Relaxed structures from a DFT study of these cases:
- an O vacancy with added 2 H near the interface of amorphous HfO2 on amorphous InGaZnO4
- an O vacancy near the interface of amorphous HfO2 on amorphous InGaZnO4

They can include metastable forms and reference structures, such as a clean host or a free molecule. Learned potentials proposed many of the starting structures, and made any amorphous part.

A periodic cell (Ga20H2Hf40In20O159Zn20), relaxed in r2SCAN:
261
Lattice="11 0 0 0 11 0 0 0 26.3517" pbc="T T T"
O 6.096 8.396 0.012
In 1.712 9.341 0.256
O 4.316 5.792 0.43
O 5.184 0.103 0.461
Ga 0.792 4.33 0.729
O 3.448 8.316 0.666
O 10.309 5.58 0.834
In 9.602 2.104 0.975
Zn 5.238 2.044 1.063
O 0.224 7.957 1.089
O 7.606 9.818 1.479
O 7.164 5.431 1.649
Zn 6.968 7.503 1.565
O 0.725 10.31 1.833
In 4.839 9.609 1.857
In 9.678 9.577 1.885
In 1.872 1.05 1.978
O 0.667 2.812 1.956
O 1.807 5.368 1.955
Zn 7.286 0.616 2.094
O 3.644 2.162 2.222
Ga 8.966 5.522 2.239
O 8.792 7.49 2.22
O 6.679 2.435 2.331
In 3.626 6.624 2.293
Ga 0.651 6.785 2.467
O 9.281 0.774 2.635
O 9.212 3.663 2.653
O 5.377 7.78 2.755
Zn 2.958 3.792 2.919
Zn 6.224 4.215 2.949
O 3.184 10.448 2.852
O 1.979 7.847 3.111
O 4.509 4.907 3.407
O 5.838 10.888 3.392
O 10.435 5.958 3.606
Ga 1.577 9.622 3.611
Zn 4.209 0.936 3.764
In 0.09 3.867 3.816
Zn 8.156 2.486 3.922
O 10.377 9.285 3.923
O 1.209 0.623 4.102
O 7.676 6.015 4.466
In 9.143 7.619 4.528
In 10.184 0.378 4.637
O 1.986 4.049 4.572
In 5.8 7.249 4.762
O 3.672 6.829 4.91
O 7.325 8.701 4.942
Ga 6.83 10.423 4.852
O 6.721 3.341 4.986
O 8.151 0.742 5.209
O 10.174 2.643 5.201
O 3.701 1.754 5.408
O 2.056 9.434 5.451
In 3.684 4.802 5.559
Ga 7.276 4.86 5.862
In 2.007 0.636 6.128
Zn 5.382 2.228 6.089
Ga 3.004 8.007 6.122
O 5.96 0.123 6.327
O 5.66 5.665 6.3
O 9.933 7.547 6.479
O 10.959 10.761 6.523
O 4.773 8.484 6.681
Zn 0.406 8.821 6.804
Ga 10.621 3.074 6.956
Ga 7.725 1.018 7.09
O 0.089 4.79 7.401
O 8.345 4.92 7.364
O 1.849 7.448 7.426
Ga 4.88 10.152 7.47
O 0.98 1.943 7.646
O 3.3 4.492 7.591
Ga 9.774 6.116 7.579
O 6.445 2.289 7.692
Zn 5.567 6.989 7.736
O 3.145 10.726 7.728
O 9.177 2.197 7.78
O 8.458 10.621 8.049
Zn 1.758 5.61 8.072
In 10.385 0.428 8.483
O 7.215 7.277 8.696
In 7.773 3.516 8.907
O 0.607 9.565 8.859
O 5.744 10.409 9.055
Zn 2.018 2.279 9.196
Ga 4.199 4.535 9.275
O 4.51 6.461 9.256
O 10.287 6.667 9.328
In 7.58 9.205 9.253
Ga 2.397 10.001 9.278
Zn 5.483 1.38 9.426
O 3.929 2.663 9.583
O 6.074 4.493 10.058
O 2.429 5.366 10.132
Ga 10.918 8.324 10.056
O 3.65 8.912 10.067
O 2.17 0.463 10.329
O 7.137 2.004 10.257
O 10.042 0.968 10.475
Ga 3.167 7.128 10.543
O 9.046 3.968 10.553
In 6.336 6.605 10.553
O 9.3 9.022 10.609
Ga 9.664 5.682 10.771
O 1.32 2.731 10.999
O 1.402 7.875 11.076
O 6.527 8.763 11.121
Ga 4.949 9.815 11.146
In 8.182 0.585 11.293
O 5.114 0.643 11.363
Zn 0.628 0.594 11.553
In 3.42 1.806 11.586
Ga 1.733 4.388 11.642
O 8.2 6.392 11.632
Zn 6.714 3.32 11.696
O 0.023 5.189 11.922
O 4.559 6.734 11.89
O 3.512 3.88 12.188
In 9.848 3.15 12.349
In 8.568 8.404 12.514
O 0.34 9.954 12.602
O 7.875 2.119 12.876
Ga 4.482 5.217 12.874
Ga 1.065 8.303 12.941
O 4.296 9.388 12.857
O 8.107 10.476 13.035
O 6.206 4.495 13.202
O 10.752 1.542 13.25
O 2.663 1.013 13.358
O 2.047 6.685 13.444
O 10.408 7.462 13.368
O 1.214 3.9 13.628
Zn 5.576 8.262 13.608
Zn 7.813 5.75 13.66
O 7.263 7.574 13.87
Zn 10.145 10.691 13.855
O 9.401 4.535 13.971
Hf 0.258 5.7 14.085
Zn 3.273 10.316 14.136
Hf 1.406 2.096 14.448
Hf 7.382 0.939 14.577
O 4.287 5.496 14.723
O 1.88 8.828 14.751
O 5.611 2.221 15.077
Hf 3.053 7.135 15.25
Hf 5.685 4.197 15.357
O 8.896 10.825 15.384
O 0.624 0.293 15.527
O 4.789 8.189 15.462
O 8.396 2.317 15.693
O 7.358 5.184 15.733
O 6.032 10.801 15.705
O 1.703 5.66 15.811
O 2.857 2.561 15.882
O 0.05 2.767 15.942
O 10.236 5.946 15.897
Hf 9.271 4.179 16.131
O 3.253 10.73 16.055
Hf 9.948 1.093 16.52
Hf 4.511 1.182 16.515
Hf 1.321 9.726 16.635
O 7.63 7.798 16.797
Hf 6.047 9.055 16.881
O 10.852 8.213 17.065
O 2.468 7.827 17.154
O 5.409 4.349 17.333
Hf 0.627 6.363 17.388
Hf 1.78 3.287 17.495
O 10.918 4.295 17.691
Hf 6.937 6.035 17.813
O 10.371 10.529 17.771
O 8.384 4.515 17.927
O 5.919 1.498 18.002
O 5.282 7.453 18.042
Hf 9.063 8.651 18.066
O 7.565 10.02 18.25
O 9.311 1.855 18.299
O 3.507 2.256 18.29
O 4.937 10.038 18.416
O 2.18 10.205 18.365
O 2.146 5.1 18.546
O 1.032 1.884 18.656
Hf 3.522 8.537 18.88
Hf 5.312 3.198 19.101
O 8.175 7.082 19.132
Hf 9.828 3.629 19.272
O 10.657 6.227 19.29
H 6.235 5.092 19.428
Hf 6.332 0.212 19.63
Hf 9.901 0.339 19.637
Hf 2.629 0.801 19.675
O 1.799 7.749 19.753
O 10.022 9.037 19.882
O 6.926 2.54 20.158
Hf 1.381 5.744 20.324
H 5.367 7.516 20.285
O 4.637 1.291 20.37
O 8.71 4.708 20.506
O 8.166 0.033 20.634
O 0.687 0.13 20.636
O 4.438 7.483 20.574
O 3.123 9.891 20.584
O 9.836 2.078 20.738
O 0.42 4.024 20.686
O 4.423 3.978 20.789
Hf 9.264 6.622 20.872
Hf 0.836 9.078 21.025
O 2.356 2.069 21.318
O 6.011 9.906 21.367
Hf 7.503 3.632 21.742
O 0.137 7.06 21.733
O 7.941 7.821 21.791
Hf 0.46 2.255 21.884
Hf 4.499 5.668 22.015
O 2.46 5.943 22.002
O 6.481 5.33 22.164
Hf 4.173 2.3 22.32
Hf 4.207 9.332 22.301
Hf 7.963 9.773 22.28
O 10.111 9.577 22.486
O 2.123 8.704 22.58
O 4.11 0.266 22.836
O 8.899 5.611 22.826
O 6.176 2.49 22.888
O 8.782 2.877 23.129
O 5.05 7.47 23.102
O 4.076 4.221 23.308
O 0.647 0.815 23.426
O 0.447 3.415 23.515
Hf 1.456 7.024 23.49
Hf 7.247 6.784 23.56
O 8.546 0.159 23.879
O 7.285 8.827 24.008
O 3.23 2.068 24.265
Hf 9.694 4.402 24.297
Hf 10.405 10.417 24.337
Hf 7.422 1.949 24.5
O 3.944 9.332 24.515
O 6.137 0.347 24.564
O 0.037 6.038 24.582
O 2.933 6.371 24.636
O 5.838 5.862 24.83
Hf 4.135 0.287 24.939
O 0.608 8.627 24.852
Hf 1.201 2.034 25.018
O 8.43 6.434 25.224
Hf 3.948 4.381 25.32
O 8.134 3.678 25.405
Hf 4.545 7.467 25.358
O 5.463 3.131 25.823
O 9.289 9.273 25.837
Hf 7.277 10.039 25.763
O 10.803 0.754 25.87
O 10.673 3.302 25.896
Hf 10.107 7.283 25.883
O 2.205 3.681 26.03
O 2.383 0.417 26.134
Zn 6.803 4.824 26.218
O 7.952 1.081 26.34

A periodic cell (Ga20H2Hf40In20O159Zn20), relaxed in r2SCAN:
261
Lattice="11 0 0 0 11 0 0 0 26.3517" pbc="T T T"
O 7.978 1.042 0.04
O 6.112 8.441 0.094
In 1.747 9.333 0.267
O 5.196 0.161 0.542
O 4.424 5.793 0.471
Ga 0.875 4.359 0.727
O 3.479 8.306 0.714
In 9.597 2.175 0.913
O 10.406 5.629 0.925
Zn 5.263 2.102 1.051
O 0.21 8 1.126
O 7.669 9.801 1.526
O 7.213 5.44 1.644
Zn 7.003 7.506 1.588
In 4.874 9.609 1.864
In 9.725 9.592 1.876
O 0.765 10.324 1.866
Zn 7.304 0.629 2.043
In 1.907 1.068 1.955
O 0.744 2.858 1.99
O 1.869 5.392 1.983
O 3.675 2.184 2.238
Ga 9.004 5.533 2.256
In 3.652 6.644 2.275
O 8.803 7.479 2.319
O 6.675 2.451 2.377
Ga 0.652 6.781 2.464
O 9.293 0.86 2.644
O 9.238 3.685 2.662
O 5.404 7.781 2.79
Zn 2.964 3.812 2.906
Zn 6.221 4.254 2.88
O 3.218 10.461 2.873
O 1.977 7.85 3.13
O 5.876 10.897 3.395
O 4.532 4.908 3.457
Ga 1.608 9.637 3.596
Zn 4.249 0.955 3.747
O 10.474 5.955 3.659
In 0.112 3.871 3.81
Zn 8.147 2.483 3.878
O 10.364 9.319 3.937
O 1.232 0.661 4.108
O 7.676 6.014 4.524
In 9.146 7.63 4.526
In 10.196 0.413 4.602
O 2.006 4.048 4.585
In 5.818 7.238 4.772
Ga 6.855 10.421 4.849
O 3.693 6.859 4.912
O 6.757 3.309 5.037
O 7.323 8.697 4.989
O 8.17 0.731 5.227
O 10.191 2.665 5.205
O 3.73 1.765 5.404
O 2.066 9.461 5.445
In 3.667 4.845 5.552
Ga 7.263 4.843 5.891
In 2.018 0.658 6.109
Zn 5.411 2.209 6.082
Ga 3.006 8.033 6.11
O 5.96 0.127 6.313
O 5.641 5.649 6.311
O 9.921 7.545 6.48
O 10.963 10.766 6.486
O 4.762 8.508 6.691
Zn 0.403 8.818 6.774
Ga 10.611 3.083 6.958
Ga 7.709 1.014 7.094
O 0.062 4.797 7.419
O 8.325 4.917 7.396
O 1.83 7.435 7.371
Ga 4.868 10.18 7.467
O 0.984 1.956 7.61
O 3.282 4.501 7.561
Ga 9.746 6.124 7.588
O 6.438 2.284 7.708
Zn 5.544 7 7.727
O 3.129 10.746 7.719
O 9.166 2.196 7.768
O 8.436 10.604 8.03
Zn 1.738 5.62 8.078
In 10.377 0.399 8.414
O 7.18 7.3 8.677
O 0.59 9.55 8.814
In 7.763 3.491 8.932
O 5.733 10.457 9.034
Zn 1.98 2.312 9.189
O 4.464 6.473 9.222
Ga 4.178 4.556 9.257
O 10.218 6.691 9.326
In 7.524 9.229 9.256
Ga 2.362 10.033 9.277
Zn 5.437 1.408 9.483
O 3.893 2.71 9.59
O 6.061 4.511 10.006
Ga 10.862 8.357 10.044
O 3.613 8.942 10.05
O 2.37 5.406 10.086
O 2.104 0.506 10.292
O 7.123 1.982 10.28
O 10.079 0.931 10.362
In 6.276 6.633 10.544
Ga 3.116 7.154 10.524
O 8.975 3.983 10.606
O 9.243 9.058 10.579
Ga 9.577 5.711 10.775
O 1.285 2.812 10.95
O 1.355 7.912 11.029
O 6.444 8.772 11.067
Ga 4.895 9.841 11.172
O 4.959 0.677 11.329
In 8.324 0.702 11.346
Zn 0.608 0.611 11.559
In 3.312 1.883 11.628
Ga 1.651 4.469 11.632
O 8.13 6.466 11.606
Zn 6.748 3.366 11.703
O 4.494 6.749 11.834
O 10.953 5.269 11.905
O 3.393 3.952 12.22
In 9.868 3.256 12.481
In 8.545 8.47 12.524
O 0.232 9.917 12.529
O 7.905 2.189 12.875
Ga 4.404 5.279 12.884
Ga 1.024 8.299 12.924
O 4.261 9.435 12.88
O 7.835 10.485 12.901
O 10.69 1.49 13.111
O 6.133 4.541 13.149
O 2.498 1.077 13.362
O 2.002 6.685 13.354
O 10.343 7.506 13.384
O 0.981 3.895 13.617
Zn 7.672 5.803 13.658
Zn 5.594 8.434 13.714
O 7.241 7.633 13.877
O 9.228 4.643 13.963
Zn 10.278 10.688 13.953
Hf 0.176 5.756 14.129
Zn 3.172 10.387 14.11
Hf 7.251 0.898 14.493
Hf 1.26 2.125 14.575
O 4.229 5.502 14.726
O 1.843 8.866 14.687
O 5.46 2.131 14.785
Hf 3.031 7.209 15.207
O 8.821 10.788 15.243
Hf 5.535 4.08 15.333
O 0.515 0.302 15.54
O 4.8 8.199 15.489
O 10.563 2.689 15.645
O 1.609 5.836 15.698
O 5.995 10.741 15.674
O 8.063 2.238 15.786
O 7.147 5.088 15.905
O 10.147 5.85 15.939
O 2.568 2.632 15.987
O 3.183 10.773 16.022
Hf 9.129 4.107 16.096
Hf 4.527 1.18 16.44
Hf 9.739 1.06 16.502
Hf 1.346 9.736 16.703
O 7.738 7.814 16.813
Hf 6.08 9.017 16.932
O 4.841 3.564 17.077
O 2.549 7.887 17.111
O 10.89 8.179 17.087
Hf 0.601 6.258 17.402
O 0.174 4.11 17.605
O 10.383 10.543 17.762
Hf 2.141 3.307 17.879
Hf 7.13 6.123 17.868
O 5.938 1.269 17.954
O 8.57 4.575 17.963
O 5.403 7.283 17.983
Hf 9.168 8.699 18.104
O 3.497 1.666 18.175
O 7.617 10.029 18.212
O 9.424 1.901 18.314
O 2.182 5.363 18.427
O 2.158 10.144 18.43
O 5.001 9.776 18.52
Hf 3.586 8.266 18.925
O 1.127 1.95 18.966
H 6.126 4.758 18.978
Hf 5.197 2.891 19.052
O 8.3 7.108 19.185
H 3.381 3.652 19.348
Hf 10.052 3.695 19.286
O 10.694 6.008 19.335
Hf 6.43 0.127 19.646
Hf 10.03 0.397 19.66
Hf 2.694 0.631 19.741
O 1.631 7.817 19.654
O 10.106 9.098 19.897
O 6.967 2.263 20.051
Hf 1.633 5.873 20.343
O 3.89 6.715 20.284
O 4.668 1.176 20.375
O 8.743 4.605 20.588
O 3.24 9.688 20.614
O 8.291 10.974 20.638
O 0.642 4.072 20.699
O 0.771 0.106 20.752
O 9.947 2.114 20.765
Hf 9.359 6.512 20.927
O 5.061 3.771 21.015
Hf 0.854 9.052 21.073
O 2.513 2.043 21.39
O 6.081 9.89 21.435
Hf 7.271 3.535 21.569
O 0.239 7.038 21.729
Hf 0.612 2.299 21.822
O 8.063 7.831 21.793
Hf 4.583 5.689 21.896
O 6.607 5.417 22.148
O 2.463 5.729 22.189
Hf 8.032 9.758 22.286
Hf 4.256 2.288 22.392
Hf 4.254 9.348 22.366
O 2.187 8.644 22.634
O 10.178 9.546 22.552
O 4.132 0.252 22.918
O 6.241 2.326 22.938
O 9.076 5.765 22.907
O 5.041 7.458 22.96
O 8.654 3.035 23.097
O 4.166 4.22 23.309
O 0.742 0.818 23.463
O 0.448 3.379 23.52
Hf 7.352 6.785 23.529
Hf 1.54 6.946 23.504
O 8.616 0.184 23.9
O 7.314 8.812 24.036
Hf 9.736 4.371 24.257
Hf 10.49 10.437 24.342
O 3.335 2.095 24.377
Hf 7.491 1.942 24.501
O 6.192 0.318 24.638
O 0.121 6.008 24.648
O 4.013 9.312 24.586
O 3.001 6.371 24.739
O 5.91 5.921 24.822
O 0.655 8.64 24.899
Hf 4.194 0.282 25.001
Hf 1.254 2.058 25.023
Hf 4.02 4.384 25.292
O 8.473 6.394 25.298
Hf 4.606 7.457 25.381
O 8.296 3.583 25.543
O 5.582 3.184 25.837
Hf 7.348 10.018 25.78
O 10.84 0.811 25.904
O 10.775 3.359 25.915
Hf 10.165 7.275 25.875
O 9.342 9.278 25.858
O 2.292 3.697 26.062
O 2.416 0.394 26.176
Zn 6.927 4.853 26.164

A periodic cell (Ga20H2Hf40In20O159Zn20), relaxed in r2SCAN:
261
Lattice="11 0 0 0 11 0 0 0 26.3517" pbc="T T T"
O 5.992 8.457 0.033
In 1.558 9.527 0.137
O 5.259 0.121 0.44
O 4.296 5.837 0.44
O 3.296 8.412 0.618
O 10.234 5.513 0.736
Ga 0.788 4.285 0.763
Zn 5.22 2.058 1.023
O 0.14 8.039 1.048
In 8.985 2.482 1.065
O 7.675 9.851 1.421
Zn 6.976 7.664 1.582
O 7.151 5.516 1.722
In 4.739 9.638 1.785
O 1.785 5.501 1.869
In 9.713 9.66 1.865
O 0.759 10.363 1.913
In 1.902 1.125 2.036
O 6.863 2.499 2.039
Zn 7.251 0.563 2.179
O 0.951 3.008 2.17
O 3.747 2.194 2.279
Ga 8.962 5.639 2.282
In 3.627 6.627 2.321
O 8.787 7.561 2.251
Ga 0.678 6.904 2.415
O 9.206 0.954 2.7
O 5.344 7.852 2.746
O 9.232 3.809 2.765
Zn 2.899 3.809 2.919
Zn 6.241 4.167 2.901
O 3.216 10.515 2.906
O 2.002 7.906 3.129
O 4.527 4.88 3.389
O 5.861 10.927 3.424
O 10.482 6.075 3.579
Ga 1.623 9.674 3.62
Zn 4.238 0.973 3.812
In 0.123 4.011 3.899
O 10.351 9.352 3.923
Zn 8.334 2.496 4.07
O 1.237 0.674 4.152
O 7.733 6.053 4.482
In 9.167 7.683 4.544
O 2.018 4.163 4.628
In 10.214 0.395 4.651
In 5.835 7.254 4.728
O 6.759 3.334 4.909
O 3.719 6.841 4.887
Ga 6.84 10.442 4.893
O 7.328 8.721 4.956
O 10.177 2.704 5.216
O 8.187 0.723 5.288
O 3.721 1.81 5.445
O 2.082 9.457 5.464
In 3.751 4.807 5.556
Ga 7.313 4.854 5.828
Zn 5.42 2.232 6.107
Ga 3.032 8.013 6.099
In 2.035 0.66 6.16
O 5.702 5.658 6.277
O 5.965 0.127 6.368
O 9.952 7.574 6.494
O 10.985 10.78 6.544
O 4.792 8.476 6.701
Zn 0.439 8.835 6.811
Ga 10.628 3.092 6.987
Ga 7.751 1.005 7.144
O 8.379 4.894 7.34
O 0.11 4.811 7.392
O 1.879 7.451 7.403
Ga 4.891 10.135 7.501
O 3.351 4.519 7.595
Ga 9.78 6.127 7.573
O 0.998 1.966 7.658
O 6.48 2.302 7.701
Zn 5.597 6.972 7.728
O 9.206 2.189 7.808
O 3.167 10.74 7.751
Zn 1.792 5.615 8.042
O 8.489 10.617 8.1
In 10.419 0.435 8.509
O 7.264 7.243 8.677
In 7.801 3.518 8.925
O 0.624 9.558 8.861
O 5.772 10.397 9.083
Zn 2.027 2.284 9.214
Ga 4.223 4.524 9.288
O 4.576 6.444 9.279
O 10.321 6.663 9.32
In 7.625 9.166 9.255
Ga 2.41 9.986 9.283
Zn 5.52 1.395 9.439
O 3.945 2.652 9.574
O 3.686 8.888 10.012
O 6.106 4.454 10.092
O 2.476 5.368 10.143
Ga 10.944 8.312 10.056
O 2.178 0.445 10.341
O 7.197 1.969 10.265
O 10.082 0.965 10.508
O 9.122 3.939 10.526
In 6.394 6.57 10.548
Ga 3.219 7.12 10.552
O 9.332 9.01 10.625
Ga 9.716 5.656 10.753
O 1.34 2.739 11.009
O 1.444 7.885 11.065
O 6.561 8.736 11.105
Ga 5 9.829 11.059
In 8.227 0.54 11.322
O 5.141 0.656 11.356
Zn 0.655 0.532 11.586
In 3.432 1.79 11.581
O 8.253 6.358 11.612
Zn 6.738 3.247 11.726
Ga 1.778 4.394 11.659
O 0.057 5.176 11.918
O 4.619 6.695 11.925
O 3.555 3.853 12.176
In 9.918 3.11 12.318
In 8.613 8.373 12.533
O 0.335 9.917 12.631
O 4.315 9.364 12.742
O 7.922 2.076 12.897
Ga 4.555 5.149 12.884
Ga 1.097 8.27 12.923
O 8.172 10.442 13.085
O 6.249 4.421 13.245
O 2.683 0.984 13.35
O 10.787 1.505 13.267
O 2.069 6.616 13.39
O 10.441 7.436 13.37
Zn 5.565 8.159 13.441
O 1.25 3.871 13.612
Zn 7.851 5.686 13.631
O 7.256 7.501 13.8
Zn 10.185 10.668 13.926
O 9.447 4.486 13.979
Zn 3.36 10.284 14.05
Hf 0.255 5.669 14.083
Hf 1.433 2.082 14.441
Hf 7.44 0.923 14.611
O 4.3 5.403 14.741
O 1.966 8.789 14.664
O 5.661 2.211 15.126
Hf 3.072 7.05 15.177
O 4.79 8.134 15.314
Hf 5.706 4.162 15.439
O 8.937 10.826 15.47
O 0.626 0.264 15.59
O 6.035 10.783 15.64
O 8.431 2.316 15.747
O 7.385 5.183 15.708
O 1.669 5.641 15.766
O 2.904 2.558 15.859
O 0.102 2.759 15.927
O 10.218 5.975 15.895
O 3.319 10.684 15.975
Hf 9.315 4.183 16.174
Hf 4.509 1.165 16.505
Hf 1.462 9.681 16.536
Hf 9.981 1.137 16.606
O 7.635 7.856 16.597
Hf 5.974 9.024 16.747
O 10.9 8.3 16.98
O 2.526 7.767 17.079
Hf 0.645 6.392 17.373
Hf 1.773 3.28 17.471
O 5.539 4.333 17.452
O 10.916 4.275 17.647
Hf 7.018 6.165 17.62
O 5.322 7.36 17.906
Hf 9.07 8.789 17.89
O 10.154 10.617 17.931
O 5.932 1.37 18.027
O 8.421 4.657 17.951
O 7.419 9.947 18.146
O 3.498 2.137 18.238
O 4.836 9.862 18.348
O 2.155 10.186 18.303
O 9.357 2.035 18.359
O 2.156 5.091 18.434
O 1.037 1.829 18.587
O 8.209 7.186 18.921
Hf 3.492 8.305 18.895
Hf 5.33 3.034 19.147
O 10.687 6.079 19.219
Hf 9.83 3.876 19.358
H 5.834 5.966 19.49
O 1.538 7.803 19.502
Hf 6.181 10.897 19.549
Hf 2.563 0.747 19.593
Hf 9.784 0.545 19.72
H 6.441 5.586 19.747
O 9.939 8.859 19.805
O 7.026 3.093 20.107
O 4.729 1.256 20.338
Hf 1.552 5.832 20.279
O 3.766 6.794 20.252
O 0.616 0.125 20.55
O 3.1 9.766 20.531
O 8.033 0.023 20.574
O 0.561 4.058 20.608
Hf 9.348 6.934 20.605
O 4.335 3.911 20.718
O 8.81 4.984 20.691
O 9.782 2.261 20.861
Hf 0.79 9.09 20.951
O 2.357 1.978 21.27
O 5.916 9.706 21.277
O 0.147 7.062 21.636
Hf 0.506 2.383 21.892
Hf 7.598 3.796 21.919
Hf 4.35 5.671 21.894
O 7.995 7.724 21.86
O 6.341 5.384 22.065
O 2.274 5.716 22.149
Hf 4.157 2.317 22.274
Hf 4.094 9.343 22.331
O 10.089 9.527 22.304
Hf 7.864 9.716 22.255
O 2.054 8.652 22.525
O 4.153 0.267 22.798
O 6.154 2.572 22.818
O 4.854 7.458 22.956
O 8.513 5.273 23.231
O 0.504 0.858 23.346
O 4.015 4.19 23.288
O 8.682 2.769 23.418
Hf 7.091 6.756 23.524
Hf 1.348 6.959 23.473
O 0.389 3.411 23.596
O 8.479 10.937 23.798
O 7.025 8.811 23.928
O 3.083 1.978 24.147
Hf 10.352 10.321 24.185
O 6.109 0.369 24.495
Hf 9.693 4.232 24.494
O 10.844 6.009 24.489
O 3.837 9.39 24.518
Hf 7.136 2.115 24.638
O 2.84 6.385 24.682
O 5.692 5.872 24.799
O 0.525 8.533 24.769
Hf 4.14 0.345 24.925
Hf 1.187 1.884 25.04
Hf 3.901 4.438 25.279
O 8.204 6.654 25.359
Hf 4.411 7.535 25.389
O 5.35 2.962 25.628
O 9.224 9.233 25.714
Hf 7.278 10.056 25.674
O 0.143 0.268 25.783
O 8.082 3.708 25.759
Hf 10.021 7.289 25.849
O 2.157 3.684 25.975
O 10.643 3.006 26.087
O 7.994 1.032 26.183
Zn 6.925 5.247 26.202
O 2.542 0.584 26.277
